Relaxed structures: amorphous Nb73Ge27 oxide

A learned potential made each cell by melting and quenching, and DFT then relaxed it at 0 K.

A cell of the glass, with its volume free (Ge8Nb22O71), relaxed in r2SCAN+rVV10:
101
Lattice="11.8677 0 0 0 11.8677 0 0 0 11.8677" pbc="T T T"
O 0.464 0.67 0.373
Nb 10.41 9.236 0.403
O 4.596 2.673 0.604
Ge 0.624 4.112 0.695
O 2.342 4.387 0.74
O 11.613 5.662 0.742
Nb 3.535 5.901 0.932
O 8.726 9.589 0.898
O 9.543 0.717 1.008
Nb 7.497 11.41 1.215
O 8.99 6.643 1.261
O 6.197 10.085 1.447
O 6.413 0.99 1.527
Ge 5.974 8.333 1.485
O 4.226 8.078 1.614
O 11.581 8.211 1.577
O 11.672 2.873 1.749
O 4.944 5.346 1.753
Nb 11.375 0.837 1.93
O 2.233 6.805 2.047
O 2.796 1.261 2.101
O 10.831 10.659 2.13
Nb 4.647 1.574 2.201
O 2.324 9.993 2.281
Nb 0.325 6.802 2.634
O 6.809 7.46 2.753
O 9.338 4.7 3.029
O 0.506 4.85 3.001
O 8.222 11.366 2.994
O 4.522 11.72 3.047
O 0.725 0.314 3.193
Nb 8.896 6.881 3.205
Nb 2.967 8.395 3.253
Nb 2.614 11.538 3.325
Nb 10.821 3.801 3.431
Ge 9.626 10.379 3.397
O 10.325 1.855 3.541
O 9.16 8.735 3.558
O 4.906 2.516 3.8
O 10.717 6.727 3.793
O 1.29 7.877 3.952
O 4.255 7.27 4.091
O 7.873 2.202 4.368
O 3.263 9.838 4.587
O 6.179 4.733 4.736
O 7.988 6.4 4.709
Nb 6.014 6.829 4.708
O 10.134 11.253 4.83
Nb 6.299 2.971 4.988
O 2.334 0.24 5.167
Nb 9.332 1.09 5.237
O 11.092 4.021 5.298
O 6.441 8.516 5.377
O 5.044 11.751 5.954
O 7.929 0.149 6.122
O 11.015 1.427 6.2
Nb 3.513 10.668 6.431
O 5.43 6.531 6.488
Nb 1.035 0.917 6.69
O 1.889 2.385 6.7
O 8.796 2.604 6.711
O 6.032 2.481 6.786
Nb 10.254 3.727 6.959
O 4.183 9.056 7.027
Nb 5.988 8.17 7.305
O 1.932 11.05 7.329
Nb 6.433 11.716 7.278
O 9.541 5.362 7.5
O 7.79 7.527 7.675
O 6.741 10.01 7.776
O 6.944 4.76 8.053
O 4.418 11.437 8.317
O 11.236 3.273 8.399
Ge 8.143 6.004 8.383
Nb 6.909 2.919 8.561
O 0.692 0.994 8.651
O 7.013 0.97 8.665
O 5.468 7.62 9.039
O 8.586 3.139 9.405
O 5.498 3.003 9.798
O 10.827 5.232 10.036
Ge 3.915 11.087 9.966
O 8.327 6.126 10.135
Nb 10.352 3.412 10.245
O 10.558 1.365 10.26
O 2.75 2.23 10.319
Nb 1.17 1.184 10.4
O 2.232 11.494 10.384
Ge 4.916 7.942 10.624
O 4.124 9.505 10.648
Ge 4.428 2.092 10.852
O 4.826 0.379 10.951
O 0.353 3.134 11.072
O 3.822 6.652 11.073
O 10.368 7.819 11.059
O 10.715 10.654 11.056
Ge 9.647 0.207 11.161
O 7.946 11.658 11.162
Nb 9.709 6.029 11.441
O 6.308 7.85 11.701
O 9.513 4.045 11.797

A cell of the glass, with its volume free (Ge8Nb22O71), relaxed in r2SCAN+rVV10:
101
Lattice="12.0911 0 0 0 12.0911 0 0 0 12.0911" pbc="T T T"
O 11.726 6.048 0.082
O 7.122 1.276 0.248
Ge 10.089 5.359 0.158
O 10.218 3.636 0.474
O 11.834 0.409 0.606
O 7.148 4.334 0.617
O 6.94 7.539 0.624
Nb 10.817 1.975 1.131
O 4.431 7.856 1.31
O 4.6 11.891 1.34
O 1.333 10.264 1.44
Nb 11.656 10.357 1.368
O 1.657 7.585 1.533
Nb 2.967 8.945 1.454
O 11.287 8.57 1.609
Nb 6.068 0.889 1.726
O 5.263 2.628 1.776
O 9.946 6.057 1.8
Nb 0.016 6.706 1.841
O 7.113 11.217 2.009
O 0.238 2.539 2.074
Ge 6.141 4.157 2.057
Ge 5.948 7.214 2.106
O 5.159 5.592 2.222
O 9.719 1.405 2.513
O 0.846 5.146 2.493
O 7.464 6.516 2.959
O 8.876 8.929 3.018
O 11.171 11.204 2.996
O 6.031 8.691 3.166
O 3.368 9.568 3.15
Nb 9.159 7.11 3.302
Ge 0.669 3.664 3.387
O 7.113 3.714 3.444
Nb 7.569 10.26 3.499
O 6.557 1.097 3.557
O 11.274 6.893 3.658
Ge 10.201 0.278 3.87
O 2.217 3.193 4.061
O 11.287 3.625 4.296
O 8.792 11.454 4.304
Nb 4.678 9.46 4.611
Nb 6.72 2.454 4.875
O 6.462 10.297 4.968
O 9.248 6.913 5.128
O 10.797 1.189 5.175
O 5.051 3.269 5.185
O 0.764 5.584 5.429
O 4.377 8.077 5.557
O 8.437 2.756 5.676
Nb 3.149 3.202 5.729
Nb 11.154 6.563 5.678
O 4.104 11.01 5.685
Nb 10.315 3.049 5.888
O 6.164 1.047 6.134
O 11.598 8.324 6.07
O 10.26 4.851 6.304
O 3.518 1.52 6.485
O 1.353 3.229 6.641
O 3.299 4.807 6.668
O 1.226 10.026 6.925
Nb 4.771 0.109 6.96
Nb 1.448 5.348 7.221
O 10.971 2.557 7.584
O 11.863 6.433 7.558
O 2.135 7.137 7.645
Nb 0.662 8.331 7.766
O 0.977 0.699 7.949
O 6.029 10.885 7.884
Nb 0.611 2.534 8.442
Nb 1.682 11.077 8.434
O 3.461 11.389 8.371
O 5.175 1.343 8.678
O 0.835 4.45 8.771
O 11.036 8.419 8.84
O 8.631 9.951 8.911
O 2.589 2.593 9.124
O 1.282 9.329 9.277
O 10.873 11.358 9.295
Nb 6.883 10.592 9.443
O 7.806 0.165 9.836
Nb 4.135 2.105 9.921
Nb 10.155 9.568 9.904
O 6.704 8.665 9.984
O 12.025 2.013 10.171
O 7.872 3.05 10.275
O 6.558 5.801 10.307
O 1.292 11.671 10.388
Nb 11.707 0.185 10.689
O 5.129 3.477 10.777
Ge 8.186 1.451 10.926
O 5.699 10.989 10.899
Ge 6.732 4.201 10.996
Nb 7.535 7.334 11.002
O 8.931 5.801 11.091
O 9.148 8.431 11.055
O 3.639 0.78 11.164
O 9.804 1.17 11.53
O 10.977 10.41 11.597
Ge 4.248 11.353 11.759
O 3.321 9.915 11.913

A cell of the glass, with its volume free (Ge8Nb22O71), relaxed in r2SCAN+rVV10:
101
Lattice="11.6726 0 0 0 11.6726 0 0 0 11.6726" pbc="T T T"
Ge 8.765 4.58 0.047
O 6.307 7.703 0.013
O 9.267 10.767 0.127
Ge 5.934 2.854 0.301
O 1.678 4.611 0.443
O 9.661 7.962 0.35
O 4.413 3.704 0.488
O 7.297 3.813 0.92
Ge 11.372 7.743 0.877
O 6.047 1.315 1.108
O 11.499 2.65 1.123
Nb 11.652 4.63 1.167
Nb 5.24 8.883 1.174
Ge 1.367 1.846 1.276
O 7.041 9.53 1.517
O 1.702 0.222 1.796
O 9.427 4.537 1.782
O 4.681 10.578 1.786
O 0.041 6.43 1.931
Nb 8.869 9.242 1.853
O 11.332 9.143 1.968
Ge 5.406 0.362 2.42
O 4.603 7.648 2.433
O 8.47 1.818 2.79
O 2.044 2.52 2.8
O 9.355 10.748 2.942
O 2.908 5.136 3.002
O 8.826 7.945 2.978
O 2.046 8.104 3.027
Nb 8.288 3.642 3.066
O 0.204 4.308 3.196
O 4.123 1.137 3.261
O 6.604 4.209 3.544
Ge 0.647 9.068 3.477
Ge 8.315 0.257 3.615
O 6.621 11.523 3.562
Nb 2.402 0.25 3.652
Nb 3.374 6.883 3.74
Nb 1.775 4.008 4.047
O 0.91 10.697 3.96
O 3.477 10.477 4.299
O 9.261 3.837 4.626
O 4.806 5.812 4.617
O 1.772 5.987 4.93
O 11.6 8.292 4.87
O 1.988 1.274 5.161
Nb 5.379 4.148 5.157
O 8.737 0.438 5.278
O 3.611 3.326 5.29
O 3.601 7.987 5.31
O 6.706 2.432 5.405
O 0.688 3.597 5.747
Ge 0.451 6.861 5.713
O 10.699 5.846 5.776
Nb 4.068 9.692 5.97
Nb 10.59 3.992 6.112
O 4.147 0.125 6.367
Nb 7.837 1.573 6.53
O 5.852 9.528 6.523
Nb 3.282 1.649 6.625
O 9.707 2.263 6.783
O 5.922 4.603 6.797
O 0.983 7.189 7.337
O 6.894 0.208 7.4
O 4.797 2.384 7.518
O 3.191 9.686 7.568
O 10.341 4.287 7.945
O 2.106 1.38 8.087
O 7.641 2.897 8.072
Nb 6.341 10.302 8.296
Nb 5.841 3.514 8.644
Nb 9.718 2.682 8.908
O 9.273 0.833 9.016
O 10.683 6.556 9.012
O 7.874 7.613 9.092
O 5.375 8.447 9.06
O 6.18 5.275 9.235
Nb 0.994 6.922 9.226
O 4.973 11.012 9.259
O 11.519 2.315 9.37
O 2.427 8.122 9.441
O 7.786 10.297 9.413
O 3.975 3.815 9.456
O 1.789 5.363 9.596
O 10.104 9.096 9.599
Nb 3.491 9.66 9.611
Nb 1.22 1.009 9.759
Nb 6.204 7.016 9.981
O 2.336 11.021 9.972
Nb 9.447 7.34 10.065
Nb 9.608 10.861 10.07
O 11.487 11.512 10.079
O 6.191 2.569 10.269
O 9.014 3.29 10.524
O 4.31 6.241 10.771
Nb 3.335 4.729 10.896
O 8.111 5.999 10.917
O 0.463 7.631 11.015
O 1.978 1.881 11.262
O 10.549 5.199 11.408
O 4.086 9.169 11.368

A cell of the glass, with its volume free (Ge8Nb22O71), relaxed in r2SCAN+rVV10:
101
Lattice="11.6184 0 0 0 11.6184 0 0 0 11.6184" pbc="T T T"
O 4.013 9.631 0.161
O 4.651 6.529 0.346
Nb 0.655 7.514 0.782
Nb 5.507 1.942 0.927
O 6.569 9.055 0.896
O 7.465 1.367 1.028
Ge 8.081 9.932 1.09
O 3.641 1.741 1.336
O 5.212 3.887 1.302
O 10.263 1.554 1.428
O 9.237 8.669 1.384
O 0.219 9.197 1.398
Nb 3.32 5.438 1.497
Ge 5.152 9.95 1.452
O 2.176 6.899 1.717
O 5.547 0.014 1.826
O 2.412 3.933 2.193
O 11.204 7.079 2.492
O 7.856 10.608 2.7
O 0.988 1.512 2.829
O 6.118 2.282 2.838
Nb 10.448 8.708 2.829
O 4.489 5.649 2.938
Nb 2.724 2.13 2.976
O 4.526 9.389 2.99
Ge 5.458 4.108 3.075
O 10.679 10.804 3.114
Nb 10.694 0.999 3.174
Nb 7.108 0.633 3.309
O 3.438 0.473 3.675
O 8.806 1.283 3.663
O 6.936 4.703 3.8
O 8.969 7.792 3.935
O 4.149 3.287 4.016
Ge 3.66 10.423 4.1
O 2.106 9.657 4.325
O 10.943 2.114 4.774
O 6.359 0.209 4.918
O 10.989 8.865 4.852
O 2.2 2.44 5.213
Ge 7.045 4.654 5.545
O 10.967 6.082 5.533
Nb 9.481 7.165 5.576
O 2.431 5.076 5.673
Nb 0.812 9.704 5.685
O 4.334 10.443 5.717
O 0.569 11.558 5.701
O 7.751 3.095 5.887
Nb 3.788 3.741 6.037
Nb 0.621 2.028 6.085
O 5.377 4.785 6.118
O 8.074 5.976 6.054
O 1.473 7.692 6.142
O 4.88 2.04 6.213
Nb 5.136 0.29 6.631
Nb 1.064 6.02 6.606
O 0.253 3.681 6.923
O 9.453 8.401 7.013
O 7.021 0.814 7.477
Ge 7.959 2.349 7.457
O 3.351 0.559 7.575
O 9.666 2.029 7.649
O 0.788 9.665 7.589
O 3.262 3.545 7.781
O 0.702 1.465 8.056
O 11.318 6.554 8.192
O 2.054 5.84 8.264
O 5.476 10.773 8.297
O 7.111 3.491 8.49
Nb 11.028 2.791 8.842
Ge 9.363 8.537 8.754
O 8.121 9.738 8.911
O 9.667 4.243 9.074
O 2.965 9.41 9.065
Nb 2.466 0.907 9.181
Nb 7.19 11.293 9.255
O 4.381 5.394 9.415
Nb 2.534 4.488 9.487
O 9.003 7.022 9.526
Nb 0.98 9.523 9.454
O 0.472 4.294 9.616
Nb 10.529 5.799 9.643
O 10.723 9.207 9.604
O 5.518 8.25 9.711
O 8.118 1.202 9.75
Nb 4.493 9.891 9.942
O 2.443 2.572 9.986
O 1.169 11.257 10.018
O 3.797 0.17 10.198
Ge 7.187 3.61 10.234
O 10.659 1.807 10.338
Nb 5.481 6.461 10.374
O 6.975 5.326 10.552
O 6.164 10.975 10.717
O 5.827 2.569 10.785
O 1.389 8.166 10.759
O 8.549 3.241 11.263
O 2.635 5.004 11.269
O 11.13 6.323 11.393
O 8.825 11.019 11.544
Nb 9.074 1.408 11.57
